Relaxed structures: Fm-3m NaF(100) on C2/c LuNbO4(010)

5 cells of NaF(100) on 2 of LuNbO4(010), with [031] along [100]; the film is strained by +3.8% and −3.5% in the plane and +0.2% along its normal. The learned potential PET-MAD placed the film on the substrate, for up to three pairs of terminations. DFT then relaxed up to 6 Å on each side of the interface, with the rest of the substrate held and the rest of the film rigid, and the same atoms of each slab alone.

The interface (40 F, 16 Lu, 40 Na, 16 Nb and 64 O atoms), relaxed in r2SCAN+rVV10:
176
Lattice="-4.6729 5.1506 0 -5.365 -5.1506 0 0 0 53.76" pbc="T T F"
O -5.234 -1.094 7.336
O -7.309 1.109 7.333
O -2.29 1.109 7.333
O -4.888 4.057 7.336
Lu -3.941 -2.572 8.332
Lu -3.595 2.579 8.332
Nb -6.276 0.005 8.364
Nb -1.257 0.005 8.364
O -5.396 -3.905 9.208
O -7.494 -1.245 9.202
O -2.475 -1.245 9.202
O -5.05 1.246 9.208
O -4.931 -1.305 10.009
O -7.613 1.306 10.005
O -2.594 1.306 10.005
O -4.585 3.845 10.009
Nb -8.783 0.002 10.784
Nb -3.764 0.002 10.784
Lu -6.446 -2.574 11.02
Lu -6.1 2.576 11.02
O -5.319 -4.286 11.899
O -7.574 -0.865 11.897
O -2.555 -0.865 11.897
O -4.973 0.864 11.899
O -5.149 -1.707 12.741
O -7.399 1.707 12.741
O -2.38 1.707 12.741
O -4.803 3.443 12.741
Lu -6.274 0 13.651
Lu -1.255 0 13.651
Nb -3.937 -2.575 13.848
Nb -3.591 2.575 13.848
O -5.084 -3.866 14.685
O -7.809 -1.284 14.685
O -2.79 -1.284 14.685
O -4.738 1.284 14.685
O -5.3 -1.284 15.366
O -7.248 1.284 15.366
O -2.229 1.284 15.366
O -4.954 3.867 15.366
Nb -6.447 -2.575 16.203
Nb -6.101 2.575 16.203
Lu -8.783 0 16.4
Lu -3.764 0 16.4
O -5.235 -3.443 17.31
O -7.658 -1.707 17.31
O -2.639 -1.707 17.31
O -4.889 1.707 17.31
O -5.062 -0.868 18.096
O -7.485 0.868 18.096
O -2.466 0.868 18.096
O -4.716 4.283 18.096
Lu -3.937 -2.575 19.006
Lu -3.591 2.575 19.006
Nb -6.274 0 19.203
Nb -1.255 0 19.203
O -5.473 -3.86 20.04
O -7.421 -1.291 20.04
O -2.402 -1.291 20.04
O -5.127 1.291 20.04
O -4.911 -1.291 20.721
O -7.636 1.291 20.721
O -2.617 1.291 20.721
O -4.565 3.86 20.721
Nb -8.783 0 21.558
Nb -3.764 0 21.558
Lu -6.447 -2.575 21.755
Lu -6.101 2.575 21.755
O -5.322 -4.283 22.665
O -7.572 -0.868 22.665
O -2.553 -0.868 22.665
O -4.976 0.868 22.665
O -5.146 -1.69 23.45
O -7.387 1.693 23.475
O -2.379 1.708 23.46
O -4.806 3.446 23.461
Lu -6.266 -0.002 24.363
Lu -1.258 0.003 24.361
Nb -3.94 -2.574 24.551
Nb -3.591 2.582 24.568
O -5.121 -3.844 25.34
O -7.753 -1.297 25.368
O -2.755 -1.307 25.371
O -4.792 1.314 25.374
O -5.245 -1.296 26.119
O -2.315 1.225 26.099
O -4.833 3.922 26.103
O -7.326 1.33 26.206
Nb -6.413 -2.687 26.858
Nb -6.124 2.726 26.891
Lu -8.65 -0.048 27.146
Lu -3.906 0.026 27.113
O -5.353 -3.69 27.954
O -7.556 -1.789 27.96
O -2.328 -1.254 27.991
O -5.056 1.724 27.984
F -4.72 -0.665 29.112
F -8.118 0.235 29.386
Na -4.282 -2.888 29.876
Na -5.903 1.209 30.052
Na -7.34 -2.05 30.174
Na -2.928 0.095 30.349
Na -4.938 4.158 30.276
F -6.311 -4.008 30.531
F -3.908 2.158 30.537
F -2.276 -2.042 30.59
F -7.174 -1.854 32.568
F -6.01 1.045 32.617
Na -6.348 -3.985 32.687
F -4.284 -2.968 32.713
Na -2.179 -1.998 32.718
F -3.076 0.082 32.704
Na -8.103 0.158 32.688
Na -3.928 2.163 32.686
F -4.756 4.246 32.677
Na -5.098 -0.941 32.772
F -6.349 -3.997 34.977
Na -4.265 -2.984 34.99
F -2.179 -1.961 34.988
Na -7.212 -1.941 34.954
F -5.131 -0.923 35.004
F -8.069 0.112 34.975
Na -3.044 0.107 34.98
Na -5.992 1.133 34.966
F -3.916 2.172 34.966
Na -4.784 4.239 34.965
Na -6.34 -4.01 37.266
F -4.263 -2.979 37.266
F -7.205 -1.949 37.266
Na -2.186 -1.949 37.266
Na -5.128 -0.919 37.266
Na -8.071 0.111 37.266
F -3.052 0.111 37.266
F -5.994 1.141 37.266
Na -3.917 2.171 37.266
F -4.782 4.231 37.266
F -6.34 -4.01 39.543
Na -4.263 -2.979 39.543
Na -7.205 -1.949 39.543
F -2.186 -1.949 39.543
F -5.128 -0.919 39.543
F -8.071 0.111 39.543
Na -3.052 0.111 39.543
Na -5.994 1.141 39.543
F -3.917 2.171 39.543
Na -4.782 4.231 39.543
Na -6.34 -4.01 41.82
F -4.263 -2.979 41.82
F -7.205 -1.949 41.82
Na -2.186 -1.949 41.82
Na -5.128 -0.919 41.82
Na -8.071 0.111 41.82
F -3.052 0.111 41.82
F -5.994 1.141 41.82
Na -3.917 2.171 41.82
F -4.782 4.231 41.82
F -6.334 -4.007 44.107
Na -4.257 -2.977 44.113
Na -7.199 -1.947 44.113
F -2.181 -1.946 44.107
F -5.123 -0.916 44.107
F -8.065 0.114 44.107
Na -3.046 0.114 44.113
Na -5.988 1.144 44.113
F -3.911 2.174 44.107
Na -4.777 4.234 44.113
Na -6.341 -4.012 46.388
F -4.264 -2.981 46.422
F -7.206 -1.951 46.422
Na -2.188 -1.952 46.388
Na -5.13 -0.921 46.388
Na -8.072 0.109 46.388
F -3.052 0.11 46.422
F -5.995 1.14 46.422
Na -3.918 2.169 46.388
F -4.783 4.23 46.422

The strained slab of Fm-3m NaF(100) alone (40 F and 40 Na atoms), relaxed in r2SCAN+rVV10:
80
Lattice="-4.6729 5.1506 0 -5.365 -5.1506 0 0 0 30.24" pbc="T T F"
F -6.331 -4.008 7.113
Na -4.255 -2.977 7.128
Na -7.197 -1.948 7.129
F -2.177 -1.947 7.112
F -5.119 -0.917 7.112
F -8.061 0.113 7.112
Na -3.041 0.114 7.128
Na -5.985 1.143 7.127
F -3.907 2.174 7.112
Na -4.773 4.233 7.13
Na -6.331 -4.005 9.41
F -4.253 -2.975 9.411
F -7.195 -1.945 9.412
Na -2.179 -1.945 9.408
Na -5.118 -0.916 9.406
Na -8.059 0.115 9.409
F -3.042 0.116 9.412
F -5.983 1.146 9.411
Na -3.908 2.175 9.408
F -4.772 4.236 9.412
F -6.329 -4.003 11.701
Na -4.254 -2.973 11.701
Na -7.194 -1.943 11.7
F -2.176 -1.943 11.7
F -5.117 -0.912 11.7
F -8.06 0.118 11.7
Na -3.041 0.118 11.701
Na -5.983 1.148 11.7
F -3.906 2.178 11.7
Na -4.773 4.237 11.7
Na -6.33 -4.002 13.988
F -4.253 -2.972 13.988
F -7.196 -1.942 13.988
Na -2.177 -1.942 13.988
Na -5.119 -0.912 13.988
Na -8.061 0.118 13.988
F -3.042 0.118 13.988
F -5.984 1.148 13.988
Na -3.907 2.178 13.988
F -4.773 4.239 13.988
F -6.33 -4.002 16.265
Na -4.253 -2.972 16.265
Na -7.196 -1.942 16.265
F -2.177 -1.942 16.265
F -5.119 -0.912 16.265
F -8.061 0.118 16.265
Na -3.042 0.118 16.265
Na -5.984 1.148 16.265
F -3.907 2.178 16.265
Na -4.773 4.239 16.265
Na -6.33 -4.002 18.543
F -4.253 -2.972 18.543
F -7.196 -1.942 18.543
Na -2.177 -1.942 18.543
Na -5.119 -0.912 18.543
Na -8.061 0.118 18.543
F -3.042 0.118 18.543
F -5.984 1.148 18.543
Na -3.907 2.178 18.543
F -4.773 4.239 18.543
F -6.325 -4 20.83
Na -4.247 -2.97 20.836
Na -7.19 -1.94 20.836
F -2.171 -1.939 20.83
F -5.113 -0.909 20.83
F -8.055 0.121 20.83
Na -3.036 0.121 20.836
Na -5.978 1.151 20.836
F -3.902 2.181 20.83
Na -4.767 4.241 20.836
Na -6.331 -4.005 23.11
F -4.254 -2.974 23.144
F -7.196 -1.943 23.144
Na -2.178 -1.944 23.11
Na -5.12 -0.914 23.11
Na -8.062 0.116 23.11
F -3.043 0.117 23.144
F -5.985 1.147 23.144
Na -3.909 2.176 23.11
F -4.773 4.237 23.144
